Relaxed crystal structures

NiTiSiO5 (C2/m), relaxed in r2SCAN+U:
{"group": "C2/m", "cell": {"a": 13.776, "b": 13.956, "c": 8.213, "beta": 117.53}, "sites": [["Ni", "8j", 0.1234, 0.1275, 0.002], ["Ni", "8j", 0.1319, 0.3818, 0.0054], ["Ti", "4i", 0.0671, 0, 0.2847], ["Ti", "4i", 0.4394, 0, 0.7186], ["Ti", "8j", 0.1869, 0.2468, 0.7197], ["Si", "4i", 0.1886, 0, 0.7349], ["Si", "4i", 0.2973, 0, 0.2507], ["Si", "8j", 0.0528, 0.2542, 0.2541], ["O", "4i", 0.0526, 0, 0.6919], ["O", "4i", 0.1561, 0, 0.1269], ["O", "4i", 0.1671, 0, 0.5194], ["O", "4i", 0.3396, 0, 0.8163], ["O", "4i", 0.366, 0, 0.4767], ["O", "4i", 0.3822, 0, 0.1598], ["O", "8j", 0.0231, 0.3739, 0.2008], ["O", "8j", 0.0463, 0.1343, 0.1847], ["O", "8j", 0.0937, 0.2478, 0.8431], ["O", "8j", 0.1028, 0.2424, 0.4779], ["O", "8j", 0.1636, 0.2765, 0.2145], ["O", "8j", 0.206, 0.1067, 0.8409], ["O", "8j", 0.218, 0.3728, 0.7698]]}

NiTiSiO5 (P1), relaxed in r2SCAN+U:
{"group": "P1", "cell": {"a": 7.416, "b": 8.153, "c": 5.823, "alpha": 91.04, "beta": 100.76, "gamma": 105.73}, "sites": [["Ni", "1a", 0.3254, 0.704, 0.4582], ["Ni", "1a", 0.6553, 0.2922, 0.5346], ["Ti", "1a", 0.2987, 0.6968, 0.9501], ["Ti", "1a", 0.6895, 0.2978, 0.0361], ["Ti", "1a", 0.07, 0.3774, 0.6204], ["Ni", "1a", 0.8833, 0.6164, 0.3576], ["Ti", "1a", 0.0852, 0.9131, 0.1596], ["Ni", "1a", 0.875, 0.0753, 0.8295], ["Si", "1a", 0.2826, 0.0619, 0.7], ["Si", "1a", 0.6918, 0.9411, 0.2952], ["Si", "1a", 0.2827, 0.3299, 0.1859], ["Si", "1a", 0.7005, 0.6611, 0.8051], ["O", "1a", 0.1112, 0.1495, 0.1296], ["O", "1a", 0.88, 0.8346, 0.8752], ["O", "1a", 0.1225, 0.6898, 0.164], ["O", "1a", 0.8702, 0.3215, 0.8243], ["O", "1a", 0.2603, 0.4492, 0.9631], ["O", "1a", 0.7115, 0.5406, 0.0275], ["O", "1a", 0.2648, 0.9327, 0.9143], ["O", "1a", 0.7021, 0.0652, 0.077], ["O", "1a", 0.1082, 0.1533, 0.662], ["O", "1a", 0.879, 0.864, 0.3262], ["O", "1a", 0.1188, 0.6216, 0.6548], ["O", "1a", 0.8751, 0.3625, 0.3517], ["O", "1a", 0.2649, 0.4298, 0.422], ["O", "1a", 0.6998, 0.5565, 0.5691], ["O", "1a", 0.27, 0.9505, 0.4603], ["O", "1a", 0.6892, 0.0462, 0.5278], ["O", "1a", 0.4842, 0.2812, 0.2199], ["O", "1a", 0.5006, 0.7192, 0.7726], ["O", "1a", 0.4812, 0.2161, 0.7653], ["O", "1a", 0.5, 0.7773, 0.2285]]}

NiTiSiO5 (Pnma), relaxed in r2SCAN+U:
{"group": "Pnma", "cell": {"a": 7.463, "b": 6.422, "c": 7.392}, "sites": [["Ni", "4a", 0, 0, 0], ["Ti", "4c", 0.3442, 0.75, 0.2127], ["Si", "4c", 0.3681, 0.25, 0.1334], ["O", "4c", 0.113, 0.75, 0.1436], ["O", "4c", 0.1867, 0.25, 0.0093], ["O", "4c", 0.5441, 0.25, 0.005], ["O", "8d", 0.3713, 0.0462, 0.2634]]}

NiTiSiO5 (P21/c), relaxed in r2SCAN+U:
{"group": "P2_1/c", "cell": {"a": 7.555, "b": 7.548, "c": 7.312, "beta": 120.91}, "sites": [["Ni", "2a", 0, 0, 0], ["Ni", "2d", 0.5, 0, 0.5], ["Ti", "4e", 0.7552, 0.7457, 0.0187], ["Si", "4e", 0.7478, 0.1243, 0.249], ["O", "4e", 0.755, 0.647, 0.2515], ["O", "4e", 0.051, 0.7512, 0.1277], ["O", "4e", 0.4531, 0.7498, 0.8767], ["O", "4e", 0.7852, -0.0041, 0.0929], ["O", "4e", 0.7147, 0.5029, 0.908]]}

NiTiSiO5 (Cc), relaxed in r2SCAN+U:
{"group": "Ia", "cell": {"a": 12.065, "b": 6.331, "c": 9.598, "beta": 108.62}, "sites": [["Ti", "4a", 0.19, 1.0291, 0.197], ["Ni", "4a", 0.8012, 0.0517, 0.7774], ["Ni", "4a", 0.1025, 0.1462, 0.4574], ["Ti", "4a", 0.9035, 0.8811, 0.5215], ["Si", "4a", 0.0674, 0.6533, 0.359], ["Si", "4a", 0.9178, 0.3747, 0.5984], ["O", "4a", 0.036, 0.8472, 0.4539], ["O", "4a", 0.9394, 0.1811, 0.4984], ["O", "4a", 0.9447, 0.5841, 0.2286], ["O", "4a", 0.0398, 0.4173, 0.7281], ["O", "4a", 0.1618, 0.7179, 0.2809], ["O", "4a", 0.8142, 0.3331, 0.6699], ["O", "4a", 0.1134, 0.4644, 0.4765], ["O", "4a", 0.8777, 0.577, 0.4883], ["O", "4a", 0.2558, 0.0738, 0.4102], ["O", "4a", 0.7182, 0.8012, 0.6694]]}

NiTiSiO5 (Pnnm), relaxed in r2SCAN+U:
{"group": "Pnnm", "cell": {"a": 7.999, "b": 8.222, "c": 5.876}, "sites": [["Ni", "4e", 0, 0, 0.2482], ["Ti", "4g", 0.36, 0.1508, 0.5], ["Si", "4g", 0.2507, 0.2549, 0], ["O", "4g", 0.4075, 0.3578, 0.5], ["O", "4g", 0.4235, 0.3529, 0], ["O", "4g", 0.1011, 0.3925, 0], ["O", "8h", 0.2341, 0.1388, 0.2276]]}

NiTiSiO5 (P21/m), relaxed in r2SCAN+U:
{"group": "P2_1/m", "cell": {"a": 6.599, "b": 6.302, "c": 4.564, "beta": 83.78}, "sites": [["Ni", "2a", 0, 0, 0], ["Ti", "2e", 0.7439, 0.25, 0.5968], ["Si", "2e", 0.7461, 0.75, 0.5425], ["O", "2e", 0.8349, 0.25, 0.2234], ["O", "2e", 0.0623, 0.25, 0.7184], ["O", "2e", 0.4658, 0.25, 0.6], ["O", "4f", 0.7669, 0.9629, 0.741]]}

NiTiSiO5 (C2/m), relaxed in r2SCAN+U:
{"group": "C2/m", "cell": {"a": 8.61, "b": 6.459, "c": 8.007, "beta": 121.2}, "sites": [["Ni", "4e", 0.25, 0.25, 0], ["Ti", "4i", 0.5582, 0, 0.2277], ["Si", "4i", 0.149, 0, 0.2797], ["O", "4i", 0.3259, 0, 0.9063], ["O", "4i", 0.2841, 0, 0.1919], ["O", "4i", 0.2696, 0, 0.5159], ["O", "8j", 0.5174, 0.2972, 0.2024]]}

NiTiSiO5 (P21/c), relaxed in r2SCAN+U:
{"group": "P2_1/a", "cell": {"a": 7.102, "b": 8.3, "c": 6.879, "beta": 114.5}, "sites": [["Ni", "4e", 0.1885, 0.4484, 0.1635], ["Ti", "4e", 0.4901, 0.2633, 0.735], ["Si", "4e", 0.7599, 0.4047, 0.2446], ["O", "4e", 0.7514, 0.3301, 0.7519], ["O", "4e", 0.9075, 0.3022, 0.4505], ["O", "4e", 0.1245, 0.2269, 0.0675], ["O", "4e", 0.3969, 0.475, 0.7078], ["O", "4e", 0.597, 0.0139, 0.8437]]}

NiTiSiO5 (P-1), relaxed in r2SCAN+U:
{"group": "P-1", "cell": {"a": 7.421, "b": 8.209, "c": 5.85, "alpha": 91, "beta": 101.02, "gamma": 106.38}, "sites": [["Ni", "2i", 0.337, 0.6941, 0.454], ["Ti", "2i", 0.2981, 0.6889, 0.9336], ["Ni", "2i", 0.0969, 0.3816, 0.6308], ["Ti", "2i", 0.1162, 0.9159, 0.1789], ["Si", "2i", 0.2935, 0.0656, 0.714], ["Si", "2i", 0.2895, 0.3338, 0.1898], ["O", "2i", 0.1148, 0.1508, 0.1231], ["O", "2i", 0.1309, 0.6923, 0.1618], ["O", "2i", 0.2761, 0.4522, 0.9685], ["O", "2i", 0.2785, 0.9369, 0.9268], ["O", "2i", 0.1037, 0.1358, 0.6752], ["O", "2i", 0.129, 0.6375, 0.6513], ["O", "2i", 0.2822, 0.4363, 0.421], ["O", "2i", 0.2873, 0.9607, 0.4699], ["O", "2i", 0.4883, 0.278, 0.2286], ["O", "2i", 0.4897, 0.2205, 0.7726]]}

NiTiSiO5 (Pnma), relaxed in r2SCAN:
{"group": "Pnma", "cell": {"a": 7.462, "b": 6.411, "c": 7.366}, "sites": [["Ni", "4a", 0, 0, 0], ["Ti", "4c", 0.3435, 0.75, 0.2128], ["Si", "4c", 0.3677, 0.25, 0.134], ["O", "4c", 0.1136, 0.75, 0.1418], ["O", "4c", 0.1857, 0.25, 0.0102], ["O", "4c", 0.5433, 0.25, 0.0046], ["O", "8d", 0.3712, 0.0458, 0.2644]]}
